Relaxed structures from a DFT study of the aqueous cleavage of the Si-N bond of Si(NH2)2-NH in the ring Si(NH2)2NH(SiH2NH) (a cluster model of silicon nitride) by water (helped by H3PO4); 3 further explicit waters

They can include metastable forms and fragments. Learned potentials proposed many of the starting structures.

The reactants' complex (19 H, 4 N, 8 O, 1 P and 2 Si atoms, singlet), relaxed in B3LYP-D4 in a continuum of water:
34
pbc="F F F"
N -0.148 -1.163 2.7
Si 0.297 0.247 1.852
N 1.245 -0.434 0.466
N 1.069 1.597 2.565
Si -0.228 2.687 2.162
N -0.949 1.315 1.326
O 2.238 1.316 -1.559
O -0.111 -1.708 -1.498
P -1.5 -1.39 -2.031
O -1.479 -0.021 -2.847
O -2.442 -1.014 -0.792
O -2.122 -2.434 -2.904
O -0.432 1.976 -1.503
O 2.037 -0.972 -2.987
O -2.245 -2.557 1.337
H 0.529 -1.926 2.762
H -1.503 -2.12 1.825
H 1.73 0.305 -0.085
H 1.969 -1.1 0.764
H 1.972 1.732 3.008
H -1.024 3.203 3.299
H 0.15 3.812 1.279
H -1.934 1.105 1.18
H -2.371 -1.64 -0.009
H 2.281 0.551 -2.191
H 3.032 1.851 -1.709
H -0.65 1.767 -0.568
H 0.639 -0.948 -0.248
H -1.068 0.753 -2.344
H 0.546 1.859 -1.555
H 1.766 -0.883 -3.913
H 1.225 -1.285 -2.508
H -0.6 -1.04 3.608
H -1.918 -3.442 1.116

The products' complex (19 H, 4 N, 8 O, 1 P and 2 Si atoms, singlet), relaxed in B3LYP-D4 in a continuum of water:
34
pbc="F F F"
N -1.247 -0.176 -1.504
Si -0.938 1.471 -0.446
N -0.669 3.181 0.498
N -1.501 0.731 1.014
Si -2.019 -0.828 1.542
N -0.639 -1.882 1.785
O 1.602 0.435 -3.393
O 2.249 -0.423 0.083
P 2.139 -1.765 -0.6
O 3.031 -2.752 0.314
O 0.649 -2.313 -0.487
O 2.545 -1.851 -2.039
O 1.612 0.173 2.672
O -1.939 2.337 -1.456
O 0.664 1.468 -0.864
H -2.214 -0.519 -1.51
H -0.645 -0.967 -1.229
H 0.002 3.101 1.269
H -0.283 3.879 -0.146
H -1.533 1.379 1.803
H -2.866 -1.508 0.536
H -2.789 -0.612 2.791
H -0.872 -2.815 2.137
H 1.246 0.925 -2.625
H 1.953 -0.39 -2.988
H -1.003 0.006 -2.483
H 3.095 -3.658 -0.033
H 1.838 -0.062 1.739
H 0.079 -1.48 2.398
H 0.926 0.853 2.588
H -2.385 1.888 -2.187
H 0.185 -2.168 0.428
H -1.527 3.587 0.885
H 1.257 0.754 -0.491

An intermediate (19 H, 4 N, 8 O, 1 P and 2 Si atoms, singlet), relaxed in B3LYP-D4 in a continuum of water:
34
pbc="F F F"
N -0.55 2.396 -0.349
Si -0.056 0.737 -1.304
N 1.552 0.831 -0.627
N -0.705 1.373 -2.793
Si -0.331 0.008 -3.782
N 0.23 -0.768 -2.34
O 1.812 -1.054 1.392
O 0.642 0.015 3.491
P -0.47 1.063 3.046
O 0.126 2.308 2.47
O -1.14 1.453 4.447
O -1.502 0.362 2.176
O -1.177 -0.06 -0.214
O -1.356 -2.529 -0.931
O 0.56 -3.453 0.816
H -1.558 2.572 -0.397
H -0.097 3.205 -0.786
H 2.299 0.476 -1.222
H 1.867 1.695 -0.185
H -1.211 2.235 -2.969
H -1.505 -0.618 -4.449
H 0.701 0.221 -4.832
H 1.101 -1.294 -2.299
H 1.717 -0.37 0.658
H 2.766 -1.17 1.519
H 1.114 -0.416 2.709
H -0.291 2.418 0.658
H -1.605 0.725 4.893
H -1.307 0.153 0.84
H -1.34 -1.051 -0.387
H -0.787 -2.119 -1.64
H -0.71 -2.955 -0.315
H 0.199 -3.783 1.653
H 1.012 -2.606 1.049

An intermediate (19 H, 4 N, 8 O, 1 P and 2 Si atoms, singlet), relaxed in B3LYP-D4 in a continuum of water:
34
pbc="F F F"
N -0.946 2.872 -0.829
Si -0.234 1.018 -1.11
N 1.203 1.46 -0.177
N -0.45 1.194 -2.833
Si 0.218 -0.33 -3.286
N 0.343 -0.686 -1.59
O 2.333 -1.97 1.463
O -1.16 1.461 2.384
P -0.188 0.43 3.131
O 0.109 0.973 4.489
O 1.138 0.405 2.239
O -0.823 -0.954 3.092
O -1.511 0.557 -0.088
O -1.12 -2.783 -0.709
O -0.122 -2.829 1.66
H -1.908 2.949 -1.173
H -0.398 3.58 -1.328
H 2.064 1.022 -0.508
H 1.398 2.451 -0.033
H -0.872 1.947 -3.367
H -0.695 -1.212 -4.06
H 1.513 -0.29 -4.019
H 1.2 -1.07 -1.194
H 2.036 -1.08 1.766
H 2.647 -1.837 0.554
H -1.413 1.147 1.47
H -0.97 3.154 0.156
H 1.11 0.85 1.293
H -1.607 -0.402 0.014
H -2.07 -2.611 -0.797
H -0.642 -1.982 -1.116
H -0.581 -2.807 0.744
H -0.461 -2 2.257
H 0.857 -2.625 1.501

An intermediate (19 H, 4 N, 8 O, 1 P and 2 Si atoms, singlet), relaxed in B3LYP-D4 in a continuum of water:
34
pbc="F F F"
N 1.41 -0.445 0.268
Si 0.537 1.039 0.978
N 1.187 0.449 2.759
N 1.46 2.503 1.12
Si 0.936 3.239 -0.352
N 0.059 1.768 -0.666
O -2.705 -0.223 -0.46
O 0.594 0.575 -2.978
P -0.212 -0.797 -3.098
O 0.139 -1.66 -1.898
O -1.765 -0.391 -2.996
O 0.019 -1.362 -4.461
O -0.966 0.603 1.518
O -1.419 -2.557 0.049
O 0.39 -2.429 2.154
H 2.382 -0.232 0.014
H 1.424 -1.244 0.924
H 2.205 0.491 2.865
H 0.792 1.039 3.498
H 2.124 2.787 1.834
H 2.022 3.542 -1.319
H 0.097 4.457 -0.215
H -0.935 1.822 -0.893
H -3.67 -0.181 -0.378
H -2.443 -1.143 -0.202
H 0.459 1.044 -2.066
H 0.947 -0.816 -0.597
H 0.897 -0.517 2.959
H -2.111 -0.271 -2.069
H -1.662 0.506 0.831
H -0.849 -2.307 -0.734
H -1.82 -3.41 -0.176
H 0.771 -3.301 2.33
H -0.293 -2.576 1.457

An intermediate (19 H, 4 N, 8 O, 1 P and 2 Si atoms, singlet), relaxed in B3LYP-D4 in a continuum of water:
34
pbc="F F F"
N 0.312 0.094 -1.647
Si -0.106 1.496 -0.519
N -1.45 2.126 -1.71
N 0.878 2.903 -0.622
Si 2.255 2.514 0.329
N 1.467 0.944 0.677
O 1.292 -1.379 3.111
O -1.017 -1.194 1.752
P -1.293 -2.216 0.637
O -2.666 -2.075 0.016
O -0.157 -2.231 -0.393
O -1.318 -3.688 1.344
O -1.225 1.126 0.603
O 2.384 -1.899 0.567
O -3.036 -0.248 -1.936
H 1.303 0.087 -1.915
H 0.124 -0.85 -1.165
H -2.131 1.354 -1.881
H -1.978 2.904 -1.299
H 0.666 3.746 -1.151
H 2.461 3.319 1.549
H 3.523 2.326 -0.403
H 1.977 0.07 0.454
H 0.409 -1.334 2.65
H 1.198 -2.076 3.777
H 1.158 0.825 1.647
H -0.22 0.076 -2.524
H -1.106 2.454 -2.62
H 1.49 -2.086 0.184
H -1.115 0.282 1.149
H -0.487 -3.901 1.8
H 2.188 -1.814 1.525
H -2.874 -0.922 -1.219
H -2.908 -0.73 -2.766

An intermediate (19 H, 4 N, 8 O, 1 P and 2 Si atoms, singlet), relaxed in B3LYP-D4 in a continuum of water:
34
pbc="F F F"
N 1.816 0.36 -0.313
Si 0.551 1.312 -1.043
N 1.482 2.985 -0.729
N 0.429 1.595 -2.757
Si -0.405 0.215 -3.325
N -0.425 -0.394 -1.645
O -0.651 1.822 -0.035
O 0.796 -0.506 2.053
P 0.174 -1.977 2.072
O 1.162 -2.995 1.567
O -0.394 -2.162 3.455
O -1.002 -1.955 0.98
O -2.175 -0.16 3.949
O -2.478 0.249 1.293
O 1.465 -2.635 -1.127
H 2.702 0.82 -0.103
H 2.017 -0.546 -0.738
H 1.724 3.114 0.26
H 2.355 3.072 -1.261
H 0.779 2.402 -3.267
H -1.774 0.427 -3.844
H 0.344 -0.692 -4.223
H 1.369 -2.848 -0.163
H -1.346 -0.529 -1.218
H -1.302 1.203 0.367
H -1.621 -1.18 1.061
H 0.111 -1.263 -1.473
H 0.899 3.789 -0.986
H -1.713 0.544 4.429
H -1.506 -0.89 3.85
H -2.446 0.226 2.287
H -3.415 0.26 1.047
H 1.197 -0.203 1.171
H 1.28 -3.463 -1.594

An intermediate (19 H, 4 N, 8 O, 1 P and 2 Si atoms, singlet), relaxed in B3LYP-D4 in a continuum of water:
34
pbc="F F F"
N 0.007 -0.084 1.958
Si 0.923 0.573 0.621
N 2.057 -1.083 0.662
N 2.365 1.552 0.726
Si 1.573 3.072 0.896
N 0.099 2.242 0.511
O -3.44 -1.606 0.151
O 0.426 -0.02 -0.901
P -0.799 -0.251 -1.832
O -0.661 0.77 -3.015
O -2.087 0.194 -1.053
O -0.849 -1.651 -2.337
O -0.542 3.115 -1.998
O 0.377 -3.337 -0.575
O -1.323 -2.522 1.455
H -0.623 0.569 2.423
H -0.902 -1.636 1.621
H 2.516 -1.244 1.563
H 1.522 -1.929 0.425
H 3.339 1.272 0.784
H 1.629 3.695 2.247
H 1.987 4.118 -0.078
H -0.775 2.431 1
H -2.638 -0.543 -0.592
H -3.777 -2.275 -0.465
H -2.698 -2.052 0.658
H -0.285 2.821 -1.057
H 2.805 -1.02 -0.035
H -0.595 1.746 -2.699
H 0.195 3.658 -2.315
H -0.049 -2.814 -1.298
H 0.429 -4.249 -0.896
H 0.533 -0.582 2.676
H -0.741 -2.928 0.771

An intermediate (19 H, 4 N, 8 O, 1 P and 2 Si atoms, singlet), relaxed in B3LYP-D4 in a continuum of water:
34
pbc="F F F"
N -0.376 0.03 1.865
Si 0.82 0.45 0.686
N 1.842 -1.14 1.007
N 2.176 1.504 0.946
Si 1.507 3.074 0.847
N -0.051 2.314 0.401
O -2.673 -1.02 0.53
O 0.526 -0.043 -0.871
P -0.484 -0.14 -2.1
O -0.041 0.812 -3.174
O -1.872 0.405 -1.536
O -0.589 -1.593 -2.482
O -0.418 3.362 -2.402
O -1.642 -3.264 -0.714
O 0.245 -3.508 1.229
H -1.888 -0.737 1.064
H -0.145 -0.69 2.549
H 2.554 -1.271 0.281
H 2.343 -1.113 1.902
H 3.121 1.214 1.182
H 1.393 3.833 2.112
H 2.022 3.948 -0.227
H -0.859 2.535 0.99
H -2.259 -0.139 -0.779
H -2.435 -1.912 0.189
H 0.76 -4.317 1.09
H -0.33 2.538 -0.569
H 1.264 -2.008 1.019
H -0.241 2.452 -2.76
H 0.41 3.848 -2.529
H -1.256 -2.691 -1.439
H -2.1 -3.998 -1.15
H -0.888 0.775 2.333
H -0.436 -3.51 0.511

An intermediate (19 H, 4 N, 8 O, 1 P and 2 Si atoms, singlet), relaxed in B3LYP-D4 in a continuum of water:
34
pbc="F F F"
N -0.393 -0.033 1.704
Si 0.93 0.121 0.43
N 1.545 -1.653 0.836
N 2.433 0.838 0.856
Si 2.121 2.525 0.74
N 0.489 2.081 0.163
O -2.162 -2.14 1.078
O 0.439 -0.31 -1.06
P -0.918 -0.627 -1.937
O -0.869 0.337 -3.109
O -2.089 -0.378 -0.984
O -0.784 -2.086 -2.341
O 0.09 2.744 -2.603
O -2.453 1.676 0.668
O -0.243 -3.627 -0.269
H -0.93 -0.934 1.633
H -0.021 0.027 2.661
H 2.417 -1.843 0.328
H 1.759 -1.804 1.828
H 3.278 0.348 1.142
H 2.068 3.27 2.014
H 2.893 3.266 -0.277
H -0.321 2.46 0.664
H -2.274 -1.551 0.287
H -1.58 -2.853 0.738
H -0.024 -4.534 -0.524
H 0.329 2.309 -0.843
H 0.888 -2.403 0.536
H -0.263 1.837 -2.844
H 0.947 2.81 -3.05
H -3.327 1.591 1.075
H -2.409 0.959 -0.025
H -1.126 0.698 1.604
H -0.443 -3.124 -1.117

An intermediate (19 H, 4 N, 8 O, 1 P and 2 Si atoms, singlet), relaxed in B3LYP-D4 in a continuum of water:
34
pbc="F F F"
N 0.355 2.017 1.226
Si 0.722 0.193 0.571
N 0.956 -1.603 -0.194
N 2.4 0.2 1.257
Si 3.318 0.871 0.006
N 1.805 0.972 -0.96
O -0.091 -0.469 1.936
O -0.734 0.406 -0.347
P -1.774 -0.209 -1.348
O -3.058 0.576 -1.224
O -1.205 -0.328 -2.739
O -1.999 -1.719 -0.829
O -2.562 -1.561 1.764
O 1.348 -0.978 -3.092
O -4.049 0.735 1.27
H 0.539 2.781 0.569
H -0.635 2.093 1.476
H 1.364 -1.641 -1.136
H 1.56 -2.158 0.417
H 2.677 -0.132 2.176
H 4.318 0.013 -0.674
H 3.899 2.221 0.202
H 1.769 0.386 -1.813
H 0.475 -0.725 2.676
H -1.666 -1.171 1.929
H -3.732 0.713 0.324
H 1.506 1.906 -1.259
H 0.056 -2.091 -0.26
H -3.162 -0.78 1.721
H -2.288 -1.751 0.134
H 1.623 -0.856 -4.012
H 0.376 -0.751 -3.056
H 0.896 2.22 2.071
H -5.01 0.621 1.219

An intermediate (19 H, 4 N, 8 O, 1 P and 2 Si atoms, singlet), relaxed in B3LYP-D4 in a continuum of water:
34
pbc="F F F"
N 1.703 -1.681 0.531
Si 0.122 -0.634 0.823
N -0.991 -2.218 0.635
N 0.252 -0.786 2.607
Si -1.012 0.215 3.127
N -1.42 0.456 1.383
O 1.16 0.962 0.777
O -0.146 -0.436 -0.861
P -0.425 0.836 -1.809
O -0.33 2.062 -0.869
O -1.81 0.648 -2.401
O 0.71 0.84 -2.836
O -3.245 -0.782 -0.591
O 1.555 3.234 -3.758
O 2.951 0.838 -1.222
H 1.647 -2.608 0.967
H 2.542 -1.241 0.927
H -1.143 -2.725 1.511
H -0.605 -2.887 -0.039
H 0.986 -1.248 3.134
H -2.145 -0.407 3.848
H -0.678 1.512 3.757
H -2.317 0.088 1.035
H 1.978 0.875 0.206
H 0.584 1.612 0.167
H 2.218 0.8 -1.894
H -1.37 1.413 1.015
H -1.913 -1.95 0.251
H -2.796 -0.26 -1.311
H -4.157 -0.918 -0.884
H 1.223 2.366 -3.405
H 1.517 3.832 -2.997
H 1.893 -1.831 -0.466
H 3.461 0.025 -1.354
